Relaxed structures: Nb2Co7

The outermost plane of Co on both faces of a (001) film of Nb2Co7 was replaced by Ni, Cu or Ru. The film has 18 atoms in its cell. They relaxed, at the in-plane lattice that an earlier step gave it.

A (001) film of Nb2Co7, about 12 Å thick, spin-polarized, relaxed in PBEsol:
18
Lattice="4.5141 0 0 -2.257 3.9859 0 0 0 22.8957" pbc="T T F"
Co 2.805 1.351 6.511
Co 0.548 2.635 6.511
Nb 0.55 0 7.099
Co 2.855 0 8.484
Co -0.612 2.035 8.505
Co 1.645 1.951 8.505
Nb 0.557 0 10.106
Co 2.786 1.299 10.561
Co 0.529 2.687 10.561
Co 1.058 1.299 12.335
Co -1.199 2.687 12.335
Nb 3.287 0 12.789
Co 0.989 0 14.412
Co -0.057 2.035 14.39
Co 2.2 1.951 14.39
Nb 3.294 0 15.797
Co 1.039 1.351 16.385
Co -1.218 2.635 16.385

A (001) film of Nb2Co7, about 12 Å thick, spin-polarized, relaxed in r2SCAN (doubtful):
18
Lattice="4.5141 0 0 -2.257 3.9859 0 0 0 22.8957" pbc="T T F"
Co 3.047 1.352 6.365
Co 0.79 2.634 6.365
Nb 0.79 0 6.941
Co 3.046 0 8.401
Co -0.337 1.992 8.4
Co 1.92 1.994 8.4
Nb 0.793 0 10.042
Co 3.05 1.299 10.556
Co 0.793 2.687 10.556
Co 0.794 1.299 12.34
Co -1.463 2.687 12.34
Nb 3.052 0 12.854
Co 0.798 0 14.495
Co -0.332 1.992 14.495
Co 1.925 1.994 14.495
Nb 3.054 0 15.955
Co 0.797 1.352 16.531
Co -1.46 2.634 16.531

A (001) film of Nb2Co7, about 12 Å thick, with Ni for the outermost Co, spin-polarized, relaxed in PBEsol:
18
Lattice="4.5141 0 0 -2.257 3.9859 0 0 0 22.8741" pbc="T T F"
Ni 2.791 1.328 6.504
Ni 0.534 2.657 6.504
Nb 0.533 0 7.072
Co 2.917 0 8.507
Co 1.592 1.885 8.503
Co -0.665 2.1 8.503
Nb 0.548 0 10.105
Co 2.782 1.303 10.537
Co 0.525 2.683 10.537
Co 1.062 1.303 12.337
Co -1.195 2.683 12.337
Nb 3.296 0 12.769
Co 0.928 0 14.367
Co 2.253 1.885 14.371
Co -0.004 2.1 14.371
Nb 3.311 0 15.802
Ni 1.053 1.328 16.37
Ni -1.204 2.657 16.37

A (001) film of Nb2Co7, about 12 Å thick, with Ni for the outermost Co, spin-polarized, relaxed in r2SCAN (doubtful):
18
Lattice="4.5141 0 0 -2.257 3.9859 0 0 0 22.8741" pbc="T T F"
Ni 3.052 1.323 6.318
Ni 0.795 2.663 6.318
Nb 0.795 0 6.886
Co 3.052 0 8.392
Co -0.334 1.994 8.366
Co 1.923 1.992 8.366
Nb 0.793 0 10.029
Co 3.05 1.306 10.545
Co 0.793 2.68 10.545
Co 0.794 1.306 12.329
Co -1.463 2.68 12.329
Nb 3.051 0 12.845
Co 0.792 0 14.482
Co -0.336 1.994 14.508
Co 1.921 1.992 14.508
Nb 3.05 0 15.988
Ni 0.793 1.323 16.556
Ni -1.464 2.663 16.556

A (001) film of Nb2Co7, about 12 Å thick, with Cu for the outermost Co, spin-polarized, relaxed in PBEsol:
18
Lattice="4.5141 0 0 -2.257 3.9859 0 0 0 22.8741" pbc="T T F"
Cu 2.807 1.332 6.404
Cu 0.55 2.654 6.404
Nb 0.548 0 7.198
Co 2.963 0 8.498
Co 1.593 1.856 8.503
Co -0.664 2.13 8.503
Nb 0.574 0 10.149
Co 2.803 1.304 10.52
Co 0.546 2.682 10.52
Co 1.041 1.304 12.355
Co -1.216 2.682 12.355
Nb 3.27 0 12.725
Co 0.881 0 14.377
Co 2.251 1.856 14.371
Co -0.006 2.13 14.371
Nb 3.296 0 15.676
Cu 1.037 1.332 16.47
Cu -1.22 2.654 16.47

A (001) film of Nb2Co7, about 12 Å thick, with Cu for the outermost Co, spin-polarized, relaxed in r2SCAN (doubtful):
18
Lattice="4.5141 0 0 -2.257 3.9859 0 0 0 22.8741" pbc="T T F"
Cu 3.051 1.324 6.209
Cu 0.794 2.662 6.209
Nb 0.794 0 6.997
Co 3.052 0 8.405
Co -0.334 1.993 8.372
Co 1.923 1.993 8.372
Nb 0.794 0 10.04
Co 3.051 1.309 10.537
Co 0.794 2.677 10.537
Co 0.794 1.309 12.337
Co -1.463 2.677 12.337
Nb 3.05 0 12.834
Co 0.793 0 14.469
Co -0.335 1.993 14.502
Co 1.922 1.993 14.502
Nb 3.05 0 15.877
Cu 0.793 1.324 16.665
Cu -1.464 2.662 16.665

A (001) film of Nb2Co7, about 12 Å thick, with Ru for the outermost Co, spin-polarized, relaxed in PBEsol:
18
Lattice="4.5141 0 0 -2.257 3.9859 0 0 0 22.8741" pbc="T T F"
Ru 2.76 1.327 6.383
Ru 0.503 2.659 6.383
Nb 0.503 0 7.145
Co 2.768 0 8.509
Co -0.627 1.995 8.495
Co 1.63 1.991 8.495
Nb 0.527 0 10.107
Co 2.751 1.314 10.536
Co 0.494 2.672 10.536
Co 1.093 1.314 12.338
Co -1.164 2.672 12.338
Nb 3.318 0 12.767
Co 1.077 0 14.366
Co -0.043 1.995 14.379
Co 2.214 1.991 14.379
Nb 3.342 0 15.729
Ru 1.085 1.327 16.491
Ru -1.172 2.659 16.491
